Relaxed surfaces of LaSr2O3 (Immm)

Miller indices refer to the conventional cell with roughly a = 3.6 Å, b = 10.9 Å, c = 5.2 Å. A slab's termination, or an adsorbate's site, needn't be the most stable one. Unless it was free, the lattice is the bulk crystal's, which may come from another functional.

A (001) slab (5 La, 15 O and 10 Sr atoms), relaxed in r2SCAN:
30
Lattice="3.6396 0 0 0 10.9476 0 0 0 25.9094" pbc="T T F"
Sr 0 3.651 7.692
Sr 0 7.297 7.692
La 0 0 7.827
O 1.82 1.698 7.918
O 1.82 9.249 7.918
O 1.82 5.474 8.035
O 0 0 10.222
O 0 3.717 10.311
O 0 7.231 10.311
Sr 1.82 1.835 10.407
La 1.82 5.474 10.378
Sr 1.82 9.113 10.407
La 0 0 12.955
O 1.82 1.83 12.955
Sr 0 3.62 12.955
O 1.82 5.474 12.955
Sr 0 7.327 12.955
O 1.82 9.118 12.955
Sr 1.82 1.835 15.503
La 1.82 5.474 15.531
Sr 1.82 9.113 15.503
O 0 3.717 15.598
O 0 7.231 15.598
O 0 0 15.688
O 1.82 5.474 17.874
O 1.82 1.698 17.991
O 1.82 9.249 17.991
La 0 0 18.082
Sr 0 3.651 18.218
Sr 0 7.297 18.218

A (150) slab (6 La, 18 O and 12 Sr atoms), relaxed in r2SCAN:
36
Lattice="5.1347 0 0 -2.5674 10.6186 0 0 0 26.2949" pbc="T T F"
Sr 2.567 7.049 7.622
O 0 7.278 8.12
La 0 9.533 8.441
O 2.567 9.419 8.572
Sr 0 1.345 8.991
O 2.567 1.17 9.221
Sr 2.567 3.675 9.597
O 0 3.722 9.965
La 0 6.21 10.19
O 2.567 6.239 10.182
O 0 8.739 10.802
Sr 2.567 8.753 10.962
Sr 2.567 0.627 11.612
O 0 0.674 11.569
La 0 3.122 12.237
O 2.567 3.161 12.169
O 0 5.601 12.753
Sr 2.567 5.648 12.822
Sr 0 8.089 13.473
O 2.567 8.136 13.542
O 0 10.576 14.126
La 2.567 10.615 14.058
O 0 2.445 14.726
Sr 2.567 2.492 14.683
Sr 0 4.985 15.333
O 2.567 4.998 15.493
O 0 7.498 16.112
La 2.567 7.527 16.105
O 2.567 10.016 16.33
Sr 0 10.062 16.698
O 2.567 1.948 17.074
Sr 0 1.774 17.304
O 0 4.318 17.723
La 2.567 4.205 17.854
O 2.567 6.46 18.175
Sr 0 6.689 18.673

A (130) slab (5 La, 15 O and 10 Sr atoms), relaxed in r2SCAN:
30
Lattice="5.1347 0 0 -2.5674 7.7309 0 0 0 26.0246" pbc="T T F"
La 0 2.597 7.826
Sr 2.567 5.148 7.767
Sr 0 7.711 7.751
O 2.567 2.574 7.958
O 0 4.978 7.962
O 0 0.097 8.074
O 0 2.524 10.234
Sr 2.567 2.59 10.45
Sr 0 5.154 10.441
O 2.567 5.199 10.381
O 0 7.722 10.376
La 2.567 7.694 10.458
Sr 2.567 0.01 13.017
Sr 0 2.581 13.008
O 2.567 2.597 13.02
O 0 5.161 13.012
La 2.567 5.161 13.012
O 2.567 7.724 13.005
Sr 0 0 15.575
O 0 2.599 15.648
La 2.567 2.628 15.567
O 2.567 5.122 15.643
Sr 0 5.168 15.583
O 2.567 0.067 15.79
O 2.567 2.493 17.951
O 0 0.016 18.066
O 0 5.344 18.062
La 0 7.724 18.198
Sr 0 2.61 18.274
Sr 2.567 5.173 18.258

A (031) slab (10 La, 30 O and 20 Sr atoms), relaxed in r2SCAN:
60
Lattice="7.2792 0 0 1.8198 9.449 0 0 0 30.5346" pbc="T T F"
La 5.474 0.283 7.538
Sr 3.648 4.22 7.875
Sr 7.275 4.545 7.902
Sr 3.643 8.288 8.606
O 3.939 0.091 9.077
O 6.994 0.088 9.081
O 1.814 3.493 9.424
O 5.449 3.469 9.5
O 3.649 6.086 9.525
O 7.275 6.102 9.747
Sr 3.604 2.055 10.629
Sr 7.302 2.104 10.585
Sr 7.282 8.357 10.71
La 5.425 5.344 10.913
La 1.857 5.357 10.896
O 5.451 0.999 12.232
O 1.829 1.135 12.349
O 3.635 4.23 12.318
O 7.28 4.228 12.31
O 1.711 7.35 12.467
O 5.569 7.358 12.482
La 1.843 9.432 13.646
La 5.434 9.437 13.644
Sr 5.461 3.127 13.786
Sr 1.816 3.158 13.794
Sr 3.641 6.297 13.831
Sr 7.279 6.254 13.891
O 3.619 8.454 15.136
O 7.301 8.478 15.167
O 3.643 2.091 15.267
O 7.276 2.094 15.267
O 1.84 5.181 15.399
O 5.438 5.156 15.367
Sr 5.459 7.38 16.644
Sr 1.824 1.028 16.74
Sr 5.458 1.058 16.749
Sr 1.818 7.337 16.703
La 3.617 4.203 16.889
La 7.305 4.197 16.891
O 3.748 6.285 18.068
O 7.169 6.277 18.052
O 1.811 3.05 18.186
O 1.824 9.404 18.216
O 5.458 9.407 18.225
O 5.468 3.186 18.302
La 3.602 8.278 19.639
La 7.313 8.29 19.621
Sr 5.456 5.278 19.825
Sr 3.617 2.082 19.95
Sr 7.314 2.13 19.906
O 5.464 7.533 20.787
O 5.47 0.716 21.035
O 1.81 7.548 21.009
O 1.826 0.692 21.11
O 3.925 4.097 21.453
O 6.98 4.095 21.458
Sr 1.816 5.346 21.928
Sr 5.463 9.089 22.633
Sr 9.091 9.414 22.66
La 5.445 3.903 22.997
